Relaxed structures from a DFT study of a Si dangling bond (backed by three Si, a centre of the Pb family) near the interface of SiO2 on Si(001) (model 2)

They can include metastable forms and reference structures, such as a clean host or a free molecule. Learned potentials proposed many of the starting structures, and made any amorphous part.

A reaction's end (H7O84Si167, net moment 1 μB), relaxed in HSE06:
258
Lattice="12.1738 0 0 0 12.1738 0 0.0833 -0.0539 29.9199" pbc="T T T"
H 12.099 8.162 0.072
Si 9.047 6.941 0.232
Si 7.031 10.742 0.548
Si 4.104 5.252 0.682
O 7.835 7.923 0.693
Si 0.931 0.405 0.836
O 8.596 5.569 0.956
Si 10.047 3.009 1.109
O 3.889 6.8 1.088
Si 11.143 7.749 1.112
H 3.522 1.225 1.178
Si 4.91 1.751 1.247
Si 0.006 4.099 1.238
O 2.044 11.429 1.171
Si 10.911 11.639 1.286
O 2.984 9.102 1.905
Si 7.31 8.846 1.959
Si 6.153 0.046 2.226
Si 1.126 2.34 2.304
Si 8.732 4.591 2.259
Si 4.74 3.759 2.379
Si 3.542 7.656 2.432
Si 9.92 1.15 2.498
Si 12.042 6.069 2.483
Si 10.991 9.65 2.486
Si 2.513 10.564 2.473
Si 5.586 8.013 3.525
Si 7.929 0.664 3.648
Si 6.734 4.276 3.551
Si 9.027 9.194 3.635
Si 4.356 11.498 3.626
Si 2.953 3.01 3.682
Si 1.79 6.682 3.712
Si 10.268 5.464 3.841
Si 0.634 10.223 3.842
Si 11.645 1.82 3.883
Si 6.128 6.134 4.905
Si 3.676 1.17 4.974
Si 7.306 2.482 4.999
Si 4.938 9.722 5.032
Si 8.49 11.001 5.029
Si 2.388 4.844 5.053
Si 9.634 7.359 5.056
Si 0.045 12.112 5.133
Si 10.97 3.661 5.168
Si 1.22 8.433 5.179
Si 4.287 5.49 6.309
Si 1.894 0.571 6.415
Si 5.481 1.839 6.35
Si 9.109 3.04 6.431
Si 7.852 6.712 6.413
Si 11.496 7.896 6.439
Si 3.1 9.102 6.411
Si 6.704 10.369 6.414
Si 10.334 11.549 6.409
Si 0.616 4.282 6.489
Si 6.088 0.024 7.736
Si 4.88 3.671 7.712
Si 3.678 7.28 7.747
Si 9.736 1.203 7.765
Si 1.253 2.408 7.763
Si 8.5 4.882 7.767
Si 12.138 6.1 7.822
Si 7.278 8.54 7.774
Si 10.935 9.739 7.784
Si 2.478 10.931 7.774
Si 7.911 0.597 9.105
Si 11.589 1.792 9.108
Si 3.067 3.052 9.107
Si 6.685 4.263 9.121
Si 1.83 6.728 9.119
Si 5.461 7.931 9.132
Si 9.108 9.133 9.128
Si 0.617 10.347 9.114
Si 4.287 11.586 9.116
Si 10.315 5.473 9.158
Si 2.441 4.887 10.447
Si 3.666 1.221 10.481
Si 7.285 2.404 10.456
Si 10.955 3.61 10.456
Si 6.099 6.113 10.47
Si 9.726 7.331 10.493
Si 1.225 8.55 10.502
Si 4.864 9.774 10.484
Si 8.51 10.961 10.483
Si 12.19 12.153 10.503
Si 9.125 2.965 11.789
Si 0.607 4.268 11.785
Si 4.271 5.498 11.802
Si 7.904 6.752 11.848
Si 6.683 10.384 11.841
Si 10.344 11.536 11.847
Si 1.858 0.587 11.859
Si 5.481 1.807 11.855
Si 11.549 7.952 11.851
Si 3.042 9.207 11.859
Si 8.53 4.836 13.047
Si 1.25 2.457 13.132
Si 12.147 6.089 13.135
Si 3.689 7.351 13.123
Si 9.698 1.155 13.21
Si 4.901 3.675 13.156
Si 7.32 8.615 13.224
Si 6.028 -0.025 13.257
Si 10.952 9.756 13.277
Si 2.428 10.973 13.331
Si 11.59 1.825 14.438
Si 10.284 5.433 14.441
Si 1.826 6.771 14.387
Si 3.085 3.06 14.489
Si 6.773 4.263 14.462
Si 5.489 7.953 14.525
Si 7.855 0.535 14.607
Si 9.122 9.192 14.67
Si 0.56 10.403 14.701
Si 4.265 11.52 14.741
Si 2.561 5.009 15.694
Si 7.395 2.482 15.845
Si 10.981 3.624 15.779
Si 6.407 6.181 15.755
Si 9.409 7.135 15.811
Si 1.094 8.419 15.89
Si 12.135 0.175 15.998
Si 3.669 1.31 15.96
Si 4.83 9.571 16.111
Si 8.466 10.978 16.151
O 7.894 6.652 16.39
Si 0.606 4.565 16.943
Si 4.402 5.742 16.984
Si 11.458 7.362 17.062
Si 10.09 0.27 17.233
Si 5.595 1.935 17.21
Si 9.353 2.61 17.175
Si 1.754 1.037 17.307
Si 2.838 9.051 17.393
O 12.109 5.943 17.541
Si 6.742 9.884 17.534
H 2.403 10.395 17.843
O 6.19 0.673 18.029
H 2.092 0.028 18.328
O 5.329 3.05 18.363
O 11.317 8.191 18.442
Si 1.427 3.093 18.498
O 9.131 3.368 18.638
Si 4.33 4.258 18.755
O 3.016 8.171 18.787
Si 6.064 11.561 18.986
O 2.866 3.628 19.057
O 9.85 10.178 19.227
Si 7.296 8.338 19.331
O 8.857 7.818 19.4
Si 10.474 11.659 19.402
O 6.281 7.068 19.504
Si 10.241 8.654 19.529
O 4.554 11.511 19.583
O 0.439 2.969 19.774
O 12.044 11.666 19.854
O 4.874 4.91 20.125
Si 8.895 3.213 20.236
O 7.081 11.696 20.241
Si 2.947 8.238 20.413
O 7.877 1.99 20.493
H 7.078 9.176 20.532
O 9.65 0.115 20.645
Si 5.391 6.337 20.662
O 2.318 0.024 20.776
O 1.461 7.866 20.93
O 11.005 8.625 20.937
O 3.24 9.722 20.948
Si 3.648 11.272 20.895
Si 8.116 0.482 21.014
O 10.3 2.894 20.959
O 8.242 4.503 20.972
O 4.096 7.254 21.009
Si 11.884 2.763 21.188
Si 0.746 12.103 21.157
O 0.171 1.318 21.736
Si 12.216 7.885 21.708
O 11.717 6.359 21.823
O 6.317 5.984 21.95
O 4.5 11.607 22.218
O 0.117 3.841 22.301
Si 7.35 4.779 22.309
O 0.651 10.992 22.298
H 7.926 0.351 22.46
O 6.602 3.404 22.746
Si 12.005 5.271 22.966
O 0.134 8.632 23.151
O 8.258 5.207 23.585
Si 12.232 10.201 23.554
Si 4.602 -0.044 23.736
O 5.004 1.513 23.669
O 1.145 5.769 23.737
O 10.72 10.727 23.804
O 10.813 5.279 24.037
Si 6.104 2.611 24.067
O 3.165 11.913 24.442
Si 9.421 4.776 24.631
O 5.723 11.347 24.58
O 7.317 1.85 24.838
O 9.537 3.164 24.756
O 8.213 10.602 24.778
O 0.983 10.481 24.858
O 5.422 3.693 25.041
O 3.224 5.231 25.038
O 5.62 6.31 24.964
O 6.33 8.841 24.965
Si 9.725 11.078 25.03
O 9.643 0.52 25.222
Si 1.641 5.4 25.211
Si 6.728 10.359 25.342
Si 8.819 1.899 25.451
Si 4.734 5.064 25.493
Si 2.39 10.976 25.497
O 0.973 3.975 25.64
Si 6.038 7.565 25.89
O 3.309 9.709 25.898
O 9.186 5.452 26.087
O 1.256 6.617 26.21
O 10.308 10.182 26.239
O 2.902 2.443 26.578
Si 1.373 2.907 26.796
O 7.355 7.218 26.756
O 0.442 1.559 26.853
O 4.829 7.876 26.913
O 2.131 11.755 26.884
O 8.757 2.196 27.035
O 6.652 10.538 26.968
O 4.742 5.115 27.107
H 3.616 2.629 27.192
Si 8.265 6.004 27.298
Si 3.725 8.978 27.288
O 12.012 8.504 27.513
Si 1.079 7.429 27.599
Si 11.123 9.875 27.587
Si 0.896 0.226 27.688
O 7.303 4.785 27.782
O 2.417 8.287 27.933
O 12.002 11.206 27.868
O 5.422 2.893 28.105
O 1.153 3.692 28.174
Si 5.767 4.482 28.162
O 5.481 0.268 28.291
O 4.43 10.013 28.327
Si 5.831 10.848 28.359
O 9.296 0.151 28.532
O 9.131 6.575 28.546
Si 8.864 1.709 28.555
O 0.906 6.28 28.744
O 10.004 9.787 28.777
Si 5.848 1.647 29.062
O 1.271 0.725 29.185
O 7.441 1.784 29.307
Si 1.297 4.795 29.321
O 9.843 2.655 29.423
O 5.469 5.115 29.608
Si 9.398 11.089 29.609
O 2.857 4.744 29.798
